Relaxed surfaces of RbEuS2 (R-3m)

Miller indices refer to the conventional cell with roughly a = 4.2 Å, c = 22.9 Å. A slab's termination, or an adsorbate's site, needn't be the most stable one. Unless it was free, the lattice is the bulk crystal's, which may come from another functional.

A (10-14) slab (4 Eu, 4 Rb and 8 S atoms, net moment 24 μB), relaxed in r2SCAN:
16
Lattice="4.2134 0 0 0 8.991 0 0 0 25.5713" pbc="T T F"
Rb 2.107 3.026 8.007
S 0 5.713 7.993
Eu 2.107 7.492 8.347
S 0 0.375 8.389
S 2.107 7.642 11.081
Rb 0 5.014 11.24
Eu 0 0.55 11.265
S 2.107 2.418 11.445
S 0 0.649 14.126
Eu 2.107 2.517 14.306
Rb 2.107 7.044 14.332
S 0 4.416 14.491
S 2.107 2.693 17.183
Eu 0 4.566 17.224
Rb 0 0.042 17.564
S 2.107 6.346 17.578

A (10-17) slab (10 Eu, 10 Rb and 20 S atoms, net moment 60 μB), relaxed in r2SCAN:
40
Lattice="8.4268 0 0 -2.1067 11.3868 0 0 0 28.0147" pbc="T T F"
Rb 6.318 10.968 7.934
S -0.034 8.774 8.894
S 4.247 8.771 8.897
Eu 2.103 7.028 9.332
Eu 6.324 6.97 9.378
S 0.014 5.173 9.473
S 4.199 5.201 9.48
Rb 2.154 2.733 10.359
Rb 6.271 2.73 10.359
S -0.001 0.303 11.179
S 4.215 0.289 11.328
Eu 0.011 9.81 11.569
Eu 4.203 9.807 11.571
S 2.104 7.92 11.92
S 6.323 7.929 11.937
Rb 0.008 5.438 12.811
Rb 4.206 5.451 12.813
S 2.119 2.993 13.727
S 6.307 2.997 13.724
Eu -0.001 1.136 13.973
Eu 4.214 1.119 14.042
S -0.013 10.649 14.288
S 4.226 10.645 14.29
Rb 2.099 8.204 15.204
Rb 6.328 8.191 15.201
S 0.003 5.722 16.095
S 4.211 5.713 16.077
Eu 2.096 3.832 16.445
Eu 6.331 3.835 16.444
S -0.001 1.966 16.687
S 4.215 1.952 16.835
Rb -0.047 10.909 17.655
Rb 4.263 10.912 17.656
S 6.334 8.441 18.535
S 2.093 8.469 18.542
Eu 4.209 6.672 18.637
Eu 0.004 6.614 18.682
S 2.14 4.868 19.121
S 6.286 4.87 19.118
Rb 4.216 2.674 20.081

A (0001) slab (4 Eu, 4 Rb and 8 S atoms, net moment 24 μB), relaxed in r2SCAN:
16
Lattice="4.2134 0 0 0 7.2979 0 0 0 31.022" pbc="T T F"
Rb 0 0.019 8.29
S 2.107 6.106 10.234
S 0 2.403 10.298
Eu 0 4.841 11.695
Eu 2.107 1.23 11.76
S 2.107 3.663 13.19
S 0 7.28 13.189
Rb 0 2.434 15.508
Rb 2.107 6.08 15.514
S 2.107 1.234 17.833
S 0 4.851 17.831
Eu 2.107 3.673 19.327
Eu 0 7.284 19.262
S 2.107 6.111 20.724
S 0 2.408 20.788
Rb 2.107 1.197 22.731

A (01-18) slab (10 Eu, 10 Rb and 20 S atoms, net moment 64 μB), relaxed in r2SCAN:
40
Lattice="8.4268 0 0 0 12.3228 0 0 0 25.5352" pbc="T T F"
S 5.27 2.942 7.629
S 7.385 2.942 7.629
Rb 4.306 6.729 8.258
Rb 8.349 6.729 8.258
Eu 4.366 0.332 8.508
Eu 8.289 0.332 8.508
S 4.268 9.952 8.518
S 8.387 9.952 8.518
S 2.114 0.555 10.01
S 6.327 0.336 10.381
Eu 2.114 9.799 10.411
Eu 6.327 9.769 10.517
Rb 2.114 3.777 10.617
Rb 6.327 3.672 10.703
S 2.114 6.972 10.689
S 6.327 6.947 10.784
S 0.061 9.791 12.384
S 4.167 9.791 12.384
Rb 0.12 0.791 12.749
Rb 4.108 0.791 12.749
Eu 0.027 6.952 12.749
Eu 4.2 6.952 12.749
S 0.061 4.113 13.114
S 4.167 4.113 13.114
S 6.327 6.957 14.714
S 2.114 6.933 14.809
Rb 6.327 10.232 14.795
Rb 2.114 10.127 14.88
Eu 6.327 4.135 14.98
S 6.327 1.246 15.117
Eu 2.114 4.105 15.087
S 2.114 1.027 15.487
Eu 4.366 1.25 16.99
Eu 8.289 1.25 16.99
S 4.268 3.952 16.979
S 8.387 3.952 16.979
Rb 4.306 7.175 17.24
Rb 8.349 7.175 17.24
S 5.27 10.963 17.868
S 7.385 10.963 17.868
